Relaxed structures: Fd-3m LaPt2(111) on Fm-3m K2Se(111)

1 cell of LaPt2(111) on 1 of K2Se(111), with [01-1] along [10-1]; the film is strained by −2.1% and −2.1% in the plane and +2.2% along its normal. The learned potential PET-MAD placed the film on the substrate, for up to three pairs of terminations. DFT then relaxed up to 6 Å on each side of the interface, with the rest of the substrate held and the rest of the film rigid, and the same atoms of each slab alone.

The interface (10 K, 6 La, 12 Pt and 5 Se atoms), relaxed in r2SCAN+rVV10:
33
Lattice="5.3996 0 0 -2.6998 4.6761 0 0 0 48" pbc="T T F"
K 2.698 1.564 6.912
Se 0 3.121 7.988
K 0.006 0.008 9.119
K 0 3.117 11.307
Se 0 0 12.409
K 2.7 1.559 13.511
K 0 0 15.715
Se 2.7 1.559 16.818
K 0 3.117 17.92
K 2.7 1.559 20.124
Se 0 3.117 21.226
K -2.694 4.671 22.299
K 0.025 3.094 24.5
Se -2.666 4.646 25.558
K 2.723 1.534 26.805
Pt -2.687 4.656 28.063
La 0.024 3.091 28.765
Pt 1.379 0.747 30.372
Pt 4.08 0.75 30.367
Pt 2.727 3.089 30.373
La 0.04 3.08 32.103
Pt 2.739 1.521 32.644
La -2.669 4.645 33.232
Pt -1.314 2.306 34.932
Pt 1.384 2.305 34.942
Pt 0.038 4.645 34.941
La -2.67 4.641 36.635
Pt 0.029 3.082 37.222
La 2.73 1.528 37.776
Pt 0.026 1.524 39.55
Pt -1.316 3.884 39.544
Pt 1.399 3.865 39.536
La 2.718 1.522 41.087

The slab of Fm-3m K2Se(111) alone (10 K and 5 Se atoms), relaxed in r2SCAN+rVV10:
15
Lattice="5.3996 0 0 -2.6998 4.6761 0 0 0 33.6" pbc="T T F"
K 2.698 1.564 6.904
Se 0 3.121 7.98
K 0.006 0.008 9.111
K 0 3.117 11.3
Se 0 0 12.402
K 2.7 1.559 13.504
K 0 0 15.708
Se 2.7 1.559 16.81
K 0 3.117 17.913
K 2.7 1.559 20.117
Se 0 3.117 21.219
K -2.691 4.672 22.297
K 0.031 3.115 24.493
Se -2.67 4.673 25.622
K 2.735 1.547 26.696

The strained slab of Fd-3m LaPt2(111) alone (6 La and 12 Pt atoms), relaxed in r2SCAN+rVV10:
18
Lattice="5.3996 0 0 -2.6998 4.6761 0 0 0 26.88" pbc="T T F"
Pt -2.658 4.64 6.996
La 0.025 3.082 7.274
Pt 1.382 0.737 9.237
Pt 4.089 0.733 9.236
Pt 2.74 3.079 9.233
La 0.038 3.075 10.815
Pt 2.73 1.519 11.48
La -2.671 4.639 12.063
Pt -1.311 2.296 13.753
Pt 1.387 2.295 13.762
Pt 0.041 4.635 13.762
La -2.667 4.631 15.456
Pt 0.032 3.072 16.042
La 2.733 1.518 16.596
Pt 0.029 1.515 18.37
Pt -1.313 3.874 18.364
Pt 1.402 3.855 18.357
La 2.721 1.512 19.907

The interface (10 K, 6 La, 12 Pt and 5 Se atoms), relaxed in r2SCAN+rVV10:
33
Lattice="5.3996 0 0 -2.6998 4.6761 0 0 0 48" pbc="T T F"
K 2.698 1.564 6.755
Se 0 3.121 7.831
K 0.006 0.008 8.962
K 0 3.117 11.15
Se 0 0 12.253
K 2.7 1.559 13.355
K 0 0 15.559
Se 2.7 1.559 16.661
K 0 3.117 17.764
K 2.7 1.559 19.968
Se 0 3.117 21.07
K 2.698 4.671 22.104
K -0.011 3.08 24.38
Se 2.689 4.635 25.369
K 2.685 1.515 26.595
La 2.682 4.628 28.416
Pt 1.344 2.285 29.879
Pt 4.034 2.272 29.878
Pt -0.021 4.623 29.881
La 2.696 4.609 31.661
Pt -0.013 3.052 32.179
La 2.682 1.5 32.75
Pt -0.005 1.498 34.468
Pt -1.359 3.833 34.469
Pt 1.343 3.835 34.459
La 2.688 1.492 36.156
Pt 2.687 4.611 36.737
La -0.011 3.053 37.404
Pt 1.34 0.715 39.004
Pt 4.038 0.718 39.009
Pt 2.689 3.055 39.001
La -0.021 3.058 40.996
Pt 2.676 1.513 41.249

The strained slab of Fd-3m LaPt2(111) alone (6 La and 12 Pt atoms), relaxed in r2SCAN+rVV10:
18
Lattice="5.3996 0 0 -2.6998 4.6761 0 0 0 26.88" pbc="T T F"
La 2.665 4.6 6.987
Pt 1.255 2.14 8.537
Pt 3.94 2.404 8.534
Pt 0.125 4.629 8.542
La 2.682 4.61 10.291
Pt -0.024 3.052 10.834
La 2.675 1.5 11.419
Pt -0.013 1.49 13.131
Pt -1.367 3.826 13.132
Pt 1.335 3.827 13.122
La 2.679 1.485 14.819
Pt 2.679 4.603 15.4
La -0.02 3.046 16.067
Pt 1.332 0.707 17.667
Pt 4.03 0.71 17.672
Pt 2.68 3.047 17.664
La -0.029 3.05 19.659
Pt 2.668 1.506 19.911

The interface (10 K, 6 La, 12 Pt and 5 Se atoms), relaxed in r2SCAN+rVV10:
33
Lattice="5.3996 0 0 -2.6998 4.6761 0 0 0 48" pbc="T T F"
K 2.698 1.564 7.05
Se 0 3.121 8.126
K 0.006 0.008 9.257
K 0 3.117 11.445
Se 0 0 12.548
K 2.7 1.559 13.65
K 0 0 15.854
Se 2.7 1.559 16.956
K 0 3.117 18.058
K 2.7 1.559 20.263
Se 0 3.117 21.365
K 0.002 0 22.406
K 0.014 3.116 24.687
Se -2.685 4.675 25.658
K 2.716 1.557 26.397
La -2.676 4.672 28.835
Pt 2.718 1.556 29.595
La 0.033 3.112 30.273
Pt 1.388 0.765 31.904
Pt 4.1 0.767 31.876
Pt 2.742 3.115 31.898
La 0.037 3.111 33.624
Pt -2.663 4.667 34.199
La 2.745 1.545 34.772
Pt 0.044 1.545 36.472
Pt -1.304 3.882 36.463
Pt 1.398 3.881 36.472
La 2.739 1.546 38.202
Pt 0.039 3.105 38.706
La -2.66 4.666 39.776
Pt 2.742 0.014 40.944
Pt -1.323 2.32 40.948
Pt 1.412 2.32 40.946

The strained slab of Fd-3m LaPt2(111) alone (6 La and 12 Pt atoms), relaxed in r2SCAN+rVV10:
18
Lattice="5.3996 0 0 -2.6998 4.6761 0 0 0 25.6" pbc="T T F"
La -2.675 4.673 6.862
Pt 2.719 1.556 7.452
La 0.029 3.111 8.126
Pt 4.094 0.765 9.736
Pt 1.385 0.764 9.76
Pt 2.739 3.11 9.759
La 0.031 3.11 11.494
Pt -2.667 4.668 12.058
La 2.739 1.547 12.638
Pt 0.037 1.547 14.339
Pt -1.311 3.884 14.329
Pt 1.391 3.883 14.338
La 2.732 1.549 16.068
Pt 0.033 3.107 16.573
La -2.666 4.668 17.642
Pt 2.736 0.017 18.81
Pt -1.329 2.322 18.814
Pt 1.405 2.323 18.813
